Relaxed structures from a DFT study of interstitial Ge at the 90° Shockley partial in Ge (Fd-3m)

They can include metastable forms and reference structures, such as a clean host or a free molecule. Learned potentials proposed many of the starting structures, and made any amorphous part.

The defect in the dipole's cell (Ge577, charge +1), relaxed in r2SCAN:
577
Lattice="19.6782 -19.7375 0.0104 21.9969 19.7375 -0.0297 0 0 16.0607" pbc="T T T"
Ge 20.517 -16.858 0.015
Ge 22.798 -16.026 0.013
Ge 22.697 -13.568 0.008
Ge 18.073 -12.728 0.008
Ge 24.975 -12.71 0.004
Ge 11.018 -10.292 0.008
Ge 18.027 -10.261 0.006
Ge 24.934 -10.272 -0.001
Ge 20.345 -9.449 0.004
Ge 20.365 -6.986 0.006
Ge 29.537 -6.283 -0.008
Ge 8.614 -6.152 0.007
Ge 15.729 -6.154 0
Ge 22.684 -6.169 0
Ge 29.581 -3.875 -0.006
Ge 15.826 -3.686 0.003
Ge 22.779 -3.706 0.002
Ge 36.296 -3.739 -0.014
Ge 3.836 -2.885 0.021
Ge 18.195 -2.875 0.003
Ge 25.097 -2.873 -0.009
Ge 31.806 -2.913 -0.005
Ge 18.509 -0.421 0.011
Ge 25.526 -0.432 0
Ge 1.151 0.413 0.04
Ge 20.844 0.417 -0.001
Ge 28.284 2.753 -0.002
Ge 7.681 2.913 -0.005
Ge 21.156 2.87 0.004
Ge 14.36 3.02 0.016
Ge 30.718 3.523 0.01
Ge 23.508 3.692 0.006
Ge 37.867 3.726 -0.021
Ge 16.659 3.773 0.004
Ge 30.695 6.039 0.001
Ge 16.722 6.211 0.002
Ge 23.619 6.155 0.001
Ge 33.027 6.946 -0.017
Ge 19.028 7.012 -0.002
Ge 25.966 6.953 0.005
Ge 25.992 9.426 -0.002
Ge 19.048 9.462 -0.003
Ge 28.326 10.24 0.006
Ge 14.458 10.257 -0.007
Ge 21.353 10.283 -0.008
Ge 14.427 12.688 -0.007
Ge 21.316 12.742 -0.011
Ge 28.295 12.723 -0.006
Ge 16.703 13.547 -0.015
Ge 23.625 13.559 -0.011
Ge 23.528 16.021 -0.012
Ge 18.886 16.851 -0.02
Ge 3.511 -0.419 0.087
Ge 7.955 0.444 0.073
Ge 13.916 0.644 0.277
Ge 11.601 0.65 1.309
Ge 32.631 0.39 1.741
Ge 11.046 3.003 1.843
Ge 12.196 -6.087 1.942
Ge 12.229 -3.582 1.876
Ge 8.723 7.065 1.936
Ge 17.063 -16.841 2.02
Ge 19.358 -16.014 2.024
Ge 19.242 -13.556 2.017
Ge 26.13 -13.53 1.997
Ge 14.575 -12.727 2.016
Ge 21.542 -12.741 2.014
Ge 14.534 -10.252 2.007
Ge 21.492 -10.286 2.01
Ge 28.376 -10.25 1.977
Ge 23.791 -9.466 2.009
Ge 30.693 -9.495 1.998
Ge 9.845 -9.445 2.019
Ge 16.864 -9.435 2.018
Ge 30.673 -7.076 1.998
Ge 16.88 -6.964 2.021
Ge 23.796 -7.022 2.009
Ge 9.844 -6.935 2.009
Ge 19.219 -6.16 2.016
Ge 26.097 -6.23 1.995
Ge 32.958 -6.248 2.007
Ge 26.129 -3.795 1.992
Ge 32.914 -3.818 1.97
Ge 5.039 -3.698 2.034
Ge 19.316 -3.694 2.024
Ge 28.43 -3.09 1.99
Ge 21.661 -2.876 2.013
Ge 35.154 -2.917 1.994
Ge 7.359 -2.833 2.043
Ge 14.669 -2.817 1.988
Ge 34.914 -0.455 1.959
Ge 21.931 -0.419 2.012
Ge 17.478 0.426 2.039
Ge 24.292 0.396 1.962
Ge 39.386 0.431 1.993
Ge 24.665 2.844 2.001
Ge 32.036 2.778 2.007
Ge 4.276 2.883 2.016
Ge 17.718 2.884 2.013
Ge 27.077 3.609 1.988
Ge 20.041 3.706 2.01
Ge 34.342 3.697 1.991
Ge 6.521 3.765 1.98
Ge 13.276 3.9 1.996
Ge 27.148 6.096 1.998
Ge 20.15 6.166 2.005
Ge 34.251 6.163 1.99
Ge 13.302 6.305 2.006
Ge 29.518 6.875 2.015
Ge 22.472 6.99 2.003
Ge 15.608 7.05 2.007
Ge 29.523 9.394 2.006
Ge 15.605 9.483 2.009
Ge 22.505 9.453 2
Ge 17.901 10.292 1.999
Ge 24.829 10.268 1.999
Ge 17.858 12.739 1.992
Ge 24.801 12.738 1.998
Ge 20.15 13.564 1.994
Ge 27.122 13.568 1.999
Ge 20.048 16.019 1.986
Ge 22.334 16.847 1.99
Ge 22.03 19.313 2.002
Ge 28.873 -0.707 2.073
Ge 15.168 -0.385 2.083
Ge 4.683 0.431 2.092
Ge 7.094 -0.361 2.199
Ge 31.096 -0.694 3.205
Ge 11.74 -0.359 3.608
Ge 11.127 -2.768 3.91
Ge 27.651 0.309 3.949
Ge 9.895 3.854 3.864
Ge 9.879 6.278 3.921
Ge 20.525 -16.851 4.033
Ge 22.805 -16.015 4.033
Ge 22.697 -13.563 4.023
Ge 15.764 -13.549 4.025
Ge 18.077 -12.732 4.028
Ge 24.984 -12.735 4.016
Ge 11.009 -10.306 4.025
Ge 18.031 -10.268 4.023
Ge 24.934 -10.292 4.014
Ge 20.348 -9.456 4.02
Ge 27.228 -9.477 3.995
Ge 13.339 -9.428 4.007
Ge 27.212 -7.051 4.006
Ge 20.366 -6.994 4.021
Ge 13.347 -6.925 3.986
Ge 29.527 -6.328 4.016
Ge 22.682 -6.174 4.017
Ge 8.684 -6.065 4.027
Ge 15.707 -6.13 4.027
Ge 29.507 -3.925 3.999
Ge 22.775 -3.715 4.022
Ge 36.311 -3.735 3.996
Ge 15.776 -3.649 4.036
Ge 8.671 -3.542 4.023
Ge 31.736 -3.012 3.954
Ge 3.806 -2.893 4.03
Ge 18.166 -2.863 4.031
Ge 25.094 -2.905 4.011
Ge 3.486 -0.427 4.038
Ge 25.316 -0.447 3.994
Ge 38.302 -0.413 4.009
Ge 1.16 0.421 4.019
Ge 20.832 0.417 4.042
Ge 35.967 0.442 3.958
Ge 28.2 2.738 4.012
Ge 14.297 2.908 3.979
Ge 21.162 2.871 4.015
Ge 35.565 2.891 3.998
Ge 7.631 3.015 4.015
Ge 30.7 3.418 4.04
Ge 16.607 3.717 4.014
Ge 23.515 3.693 4
Ge 37.875 3.725 4.005
Ge 30.689 5.98 4.028
Ge 16.701 6.173 4.01
Ge 23.628 6.161 4.004
Ge 33.017 6.923 4.001
Ge 19.011 6.989 4.008
Ge 25.978 6.961 3.994
Ge 12.168 7.073 4.011
Ge 19.037 9.444 4.001
Ge 26.01 9.444 3.999
Ge 12.156 9.491 4.013
Ge 14.456 10.29 4.015
Ge 21.344 10.27 4.005
Ge 28.35 10.273 3.999
Ge 14.423 12.727 4.017
Ge 21.307 12.73 4
Ge 28.344 12.774 3.998
Ge 23.613 13.548 4.001
Ge 16.709 13.553 3.999
Ge 23.506 16.009 3.997
Ge 18.899 16.856 3.996
Ge 18.471 -0.408 4.093
Ge 14.032 0.446 4.064
Ge 8.059 0.626 4.301
Ge 10.365 0.638 5.345
Ge 30.872 -0.27 5.496
Ge 10.931 2.98 5.87
Ge 17.058 -16.85 6.049
Ge 19.355 -16.02 6.046
Ge 19.243 -13.56 6.039
Ge 26.131 -13.512 6.038
Ge 14.568 -12.736 6.03
Ge 21.544 -12.74 6.035
Ge 14.528 -10.259 6.015
Ge 21.494 -10.283 6.031
Ge 28.387 -10.257 5.997
Ge 9.84 -9.452 6.032
Ge 23.796 -9.462 6.022
Ge 30.691 -9.462 6.03
Ge 16.86 -9.446 6.027
Ge 16.881 -6.977 6.024
Ge 23.801 -7.014 6.027
Ge 30.675 -7.04 6.037
Ge 9.842 -6.946 6.032
Ge 19.219 -6.169 6.026
Ge 26.106 -6.216 6.019
Ge 32.945 -6.176 6.019
Ge 12.187 -6.095 6.009
Ge 26.151 -3.779 6.03
Ge 5.02 -3.72 6.025
Ge 19.319 -3.707 6.028
Ge 32.9 -3.718 6.025
Ge 12.214 -3.592 5.986
Ge 28.468 -3.063 6.024
Ge 21.661 -2.88 6.027
Ge 35.17 -2.915 6
Ge 7.32 -2.829 6.018
Ge 28.564 -0.623 6.014
Ge 34.957 -0.453 5.971
Ge 21.944 -0.424 6.035
Ge 24.269 0.415 6.015
Ge 39.434 0.429 6.003
Ge 4.282 2.896 6.03
Ge 17.704 2.878 6.026
Ge 24.637 2.862 6.014
Ge 27.026 3.649 5.993
Ge 13.24 3.743 5.996
Ge 20.036 3.699 6.019
Ge 34.355 3.682 6.028
Ge 6.532 3.789 6.043
Ge 27.127 6.124 6.005
Ge 13.274 6.189 6.001
Ge 20.147 6.163 6.016
Ge 34.24 6.156 6.015
Ge 29.491 6.908 6.001
Ge 8.74 7.048 5.955
Ge 15.576 7.005 6.012
Ge 22.474 6.979 6.012
Ge 22.503 9.444 6.01
Ge 29.511 9.412 6.003
Ge 15.591 9.45 6.013
Ge 17.895 10.262 6.005
Ge 24.829 10.253 6.007
Ge 17.863 12.709 5.994
Ge 24.794 12.723 6.005
Ge 27.113 13.549 6.003
Ge 20.152 13.554 6.006
Ge 20.058 16.012 6.001
Ge 22.346 16.846 6.009
Ge 22.093 19.32 6.017
Ge 14.623 -2.816 6.069
Ge 6.812 -0.389 6.128
Ge 4.512 0.427 6.071
Ge 17.303 0.433 6.103
Ge 32.013 2.817 6.141
Ge 14.883 -0.347 6.206
Ge 32.775 0.469 6.678
Ge 10.231 -0.393 7.621
Ge 10.848 -2.806 7.917
Ge 9.898 3.84 7.91
Ge 22.81 -16.017 8.048
Ge 15.745 -13.564 8.045
Ge 22.709 -13.557 8.041
Ge 18.063 -12.737 8.045
Ge 24.987 -12.693 8.037
Ge 11.006 -10.303 8.044
Ge 18.02 -10.27 8.04
Ge 24.951 -10.249 8.033
Ge 13.342 -9.457 8.024
Ge 20.34 -9.453 8.038
Ge 27.253 -9.432 8.006
Ge 13.371 -6.968 8.001
Ge 20.359 -6.99 8.04
Ge 27.265 -6.991 8.024
Ge 8.612 -6.151 8.036
Ge 15.722 -6.16 8.033
Ge 22.68 -6.17 8.036
Ge 29.577 -6.193 8.042
Ge 36.318 -3.789 7.995
Ge 8.527 -3.674 8.027
Ge 15.821 -3.69 8.036
Ge 22.772 -3.709 8.042
Ge 18.19 -2.878 8.036
Ge 25.095 -2.888 8.037
Ge 18.508 -0.424 8.045
Ge 25.335 -0.428 8.032
Ge 38.361 -0.433 8.007
Ge 20.841 0.418 8.034
Ge 27.671 0.385 8.031
Ge 36.046 0.365 7.988
Ge 28.159 2.819 8.011
Ge 35.543 2.812 8.043
Ge 7.683 2.913 8.025
Ge 21.154 2.871 8.032
Ge 14.364 3.018 8.044
Ge 23.506 3.693 8.029
Ge 37.846 3.707 8.031
Ge 16.663 3.774 8.03
Ge 30.643 6.082 8.025
Ge 16.724 6.213 8.023
Ge 23.619 6.156 8.025
Ge 9.872 6.262 7.963
Ge 32.998 6.928 8.02
Ge 12.172 7.036 8.002
Ge 19.031 7.013 8.023
Ge 25.966 6.951 8.022
Ge 25.991 9.425 8.019
Ge 12.162 9.457 8.006
Ge 19.048 9.464 8.019
Ge 28.326 10.234 8.017
Ge 14.452 10.282 8.011
Ge 21.357 10.277 8.019
Ge 14.417 12.725 8.014
Ge 21.318 12.736 8.015
Ge 28.295 12.719 8.013
Ge 16.717 13.515 7.997
Ge 23.627 13.552 8.016
Ge 23.527 16.014 8.017
Ge 18.897 16.835 8.005
Ge 20.532 -16.854 8.053
Ge 29.618 -3.744 8.068
Ge 3.836 -2.889 8.051
Ge 31.926 -2.938 8.135
Ge 3.528 -0.421 8.124
Ge 1.179 0.417 8.084
Ge 7.955 0.444 8.104
Ge 30.595 3.583 8.052
Ge 13.921 0.642 8.306
Ge 32.554 -0.644 8.84
Ge 11.604 0.649 9.336
Ge 12.228 -3.579 9.905
Ge 34.843 -0.641 9.86
Ge 11.049 3.001 9.871
Ge 19.245 -13.557 10.048
Ge 26.133 -13.53 10.028
Ge 14.51 -12.797 10.047
Ge 21.547 -12.733 10.044
Ge 14.501 -10.3 10.039
Ge 21.503 -10.274 10.041
Ge 28.378 -10.252 10.009
Ge 16.838 -9.465 10.049
Ge 30.692 -9.502 10.022
Ge 23.805 -9.442 10.04
Ge 30.679 -7.085 10.028
Ge 23.822 -6.99 10.04
Ge 9.842 -6.93 10.039
Ge 19.206 -6.171 10.049
Ge 26.131 -6.175 10.03
Ge 12.193 -6.084 9.972
Ge 26.208 -3.722 10.039
Ge 35.233 -3.04 10.039
Ge 14.668 -2.815 10.019
Ge 28.717 -0.464 10.026
Ge 39.399 0.418 10.031
Ge 4.282 2.881 10.048
Ge 17.723 2.886 10.043
Ge 24.642 2.862 10.043
Ge 34.179 3.52 10.027
Ge 20.047 3.708 10.045
Ge 6.524 3.764 10.011
Ge 13.279 3.896 10.023
Ge 34.165 6.046 10.021
Ge 27.128 6.129 10.039
Ge 20.152 6.169 10.036
Ge 13.306 6.3 10.032
Ge 22.478 6.986 10.037
Ge 8.724 7.063 9.966
Ge 15.61 7.051 10.026
Ge 22.506 9.45 10.032
Ge 29.509 9.423 10.034
Ge 15.606 9.483 10.023
Ge 17.905 10.286 10.027
Ge 24.832 10.26 10.031
Ge 17.862 12.73 10.024
Ge 24.8 12.731 10.029
Ge 20.154 13.554 10.022
Ge 27.123 13.56 10.027
Ge 20.049 16.005 10.017
Ge 22.334 16.84 10.02
Ge 22.041 19.306 10.036
Ge 17.068 -16.855 10.053
Ge 19.361 -16.015 10.055
Ge 9.839 -9.439 10.051
Ge 16.865 -6.985 10.053
Ge 32.972 -6.301 10.081
Ge 32.967 -3.889 10.112
Ge 5.038 -3.705 10.063
Ge 19.307 -3.703 10.057
Ge 21.651 -2.877 10.05
Ge 28.519 -2.926 10.07
Ge 7.357 -2.835 10.073
Ge 15.172 -0.384 10.117
Ge 21.909 -0.417 10.064
Ge 4.689 0.429 10.13
Ge 17.483 0.428 10.075
Ge 24.256 0.415 10.054
Ge 31.697 2.778 10.112
Ge 27.037 3.652 10.052
Ge 29.489 6.924 10.053
Ge 7.097 -0.363 10.233
Ge 30.999 0.394 10.32
Ge 11.74 -0.358 11.637
Ge 11.126 -2.766 11.94
Ge 35.834 0.356 11.927
Ge 9.896 3.848 11.892
Ge 9.879 6.271 11.948
Ge 15.74 -13.58 12.047
Ge 24.985 -12.733 12.044
Ge 18.023 -10.281 12.049
Ge 24.938 -10.288 12.042
Ge 20.343 -9.46 12.047
Ge 27.23 -9.47 12.023
Ge 13.335 -9.428 12.036
Ge 20.368 -6.996 12.048
Ge 27.224 -7.041 12.035
Ge 13.346 -6.924 12.014
Ge 29.534 -6.311 12.027
Ge 22.686 -6.167 12.046
Ge 29.559 -3.906 12.045
Ge 22.786 -3.708 12.049
Ge 25.107 -2.883 12.045
Ge 38.225 -0.434 11.987
Ge 35.513 2.825 12.007
Ge 14.298 2.91 12.01
Ge 7.632 3.01 12.045
Ge 16.609 3.719 12.042
Ge 37.831 3.689 12.013
Ge 16.702 6.176 12.036
Ge 23.628 6.162 12.048
Ge 33.004 6.928 12.035
Ge 19.012 6.992 12.041
Ge 12.168 7.062 12.035
Ge 19.035 9.448 12.038
Ge 26.008 9.446 12.042
Ge 12.158 9.477 12.035
Ge 14.467 10.245 12.048
Ge 21.344 10.268 12.038
Ge 28.347 10.279 12.042
Ge 21.305 12.728 12.034
Ge 28.342 12.777 12.034
Ge 16.719 13.52 12.048
Ge 23.613 13.544 12.033
Ge 23.504 16.004 12.029
Ge 18.905 16.844 12.03
Ge 20.53 -16.855 12.061
Ge 22.807 -16.015 12.061
Ge 22.699 -13.562 12.051
Ge 18.059 -12.748 12.05
Ge 11.009 -10.303 12.051
Ge 8.682 -6.062 12.059
Ge 15.705 -6.13 12.057
Ge 36.334 -3.778 12.077
Ge 15.775 -3.648 12.066
Ge 8.67 -3.541 12.053
Ge 31.798 -3.013 12.095
Ge 3.805 -2.899 12.06
Ge 18.163 -2.861 12.064
Ge 3.483 -0.432 12.072
Ge 18.472 -0.405 12.133
Ge 25.357 -0.427 12.06
Ge 1.156 0.417 12.055
Ge 14.031 0.448 12.094
Ge 20.835 0.42 12.099
Ge 27.695 0.35 12.078
Ge 28.172 2.794 12.079
Ge 21.165 2.874 12.057
Ge 30.603 3.599 12.143
Ge 23.52 3.695 12.06
Ge 30.648 6.09 12.088
Ge 25.978 6.965 12.052
Ge 14.445 12.666 12.067
Ge 8.06 0.622 12.334
Ge 31.246 -0.649 12.505
Ge 10.366 0.637 13.377
Ge 29.034 -0.667 13.877
Ge 10.931 2.979 13.902
Ge 14.533 -10.255 14.039
Ge 28.382 -10.271 14.022
Ge 23.795 -9.46 14.048
Ge 30.686 -9.483 14.046
Ge 30.67 -7.069 14.048
Ge 26.11 -6.2 14.042
Ge 12.189 -6.091 14.037
Ge 12.215 -3.589 14.015
Ge 28.486 -3.041 14.044
Ge 35.137 -2.929 14.045
Ge 7.32 -2.83 14.05
Ge 34.902 -0.464 14.012
Ge 39.362 0.414 14.006
Ge 13.239 3.744 14.027
Ge 34.333 3.687 14.031
Ge 13.273 6.189 14.032
Ge 34.249 6.156 14.034
Ge 8.736 7.037 13.981
Ge 15.579 6.991 14.047
Ge 22.501 9.446 14.047
Ge 17.894 10.262 14.05
Ge 24.827 10.257 14.048
Ge 24.792 12.725 14.041
Ge 27.112 13.549 14.04
Ge 20.15 13.558 14.042
Ge 20.057 16.018 14.042
Ge 22.344 16.847 14.042
Ge 22.047 19.316 14.034
Ge 17.045 -16.856 14.055
Ge 19.345 -16.027 14.062
Ge 19.237 -13.565 14.061
Ge 26.127 -13.519 14.066
Ge 14.569 -12.731 14.051
Ge 21.539 -12.743 14.059
Ge 21.493 -10.284 14.057
Ge 9.842 -9.447 14.062
Ge 16.863 -9.442 14.053
Ge 16.885 -6.974 14.051
Ge 23.807 -7.01 14.052
Ge 9.843 -6.943 14.061
Ge 32.959 -6.259 14.063
Ge 19.223 -6.166 14.053
Ge 26.172 -3.758 14.053
Ge 32.902 -3.838 14.09
Ge 5.019 -3.721 14.059
Ge 19.325 -3.703 14.054
Ge 21.667 -2.875 14.054
Ge 14.623 -2.813 14.099
Ge 21.98 -0.422 14.08
Ge 4.51 0.424 14.101
Ge 17.297 0.437 14.136
Ge 24.325 0.401 14.095
Ge 32.628 0.391 14.134
Ge 32.022 2.796 14.063
Ge 4.28 2.892 14.059
Ge 17.701 2.882 14.059
Ge 24.657 2.854 14.072
Ge 27.049 3.64 14.092
Ge 20.034 3.702 14.056
Ge 6.53 3.784 14.072
Ge 27.133 6.12 14.068
Ge 20.145 6.165 14.051
Ge 29.487 6.939 14.084
Ge 22.471 6.983 14.052
Ge 15.597 9.43 14.053
Ge 29.508 9.431 14.059
Ge 17.863 12.711 14.052
Ge 6.811 -0.391 14.16
Ge 14.879 -0.344 14.238
Ge 10.231 -0.393 15.654
Ge 10.85 -2.807 15.948
Ge 9.897 3.84 15.941
Ge 27.232 -9.466 16.03
Ge 13.354 -9.446 16.05
Ge 13.377 -6.961 16.028
Ge 27.229 -7.037 16.044
Ge 31.315 -0.484 15.954
Ge 38.308 -0.418 16.039
Ge 28.02 0.264 15.994
Ge 35.989 0.416 16.011
Ge 35.563 2.873 16.039
Ge 9.869 6.262 15.993
Ge 12.168 7.038 16.034
Ge 12.157 9.46 16.036
Ge 15.759 -13.545 16.065
Ge 8.528 -3.674 16.059
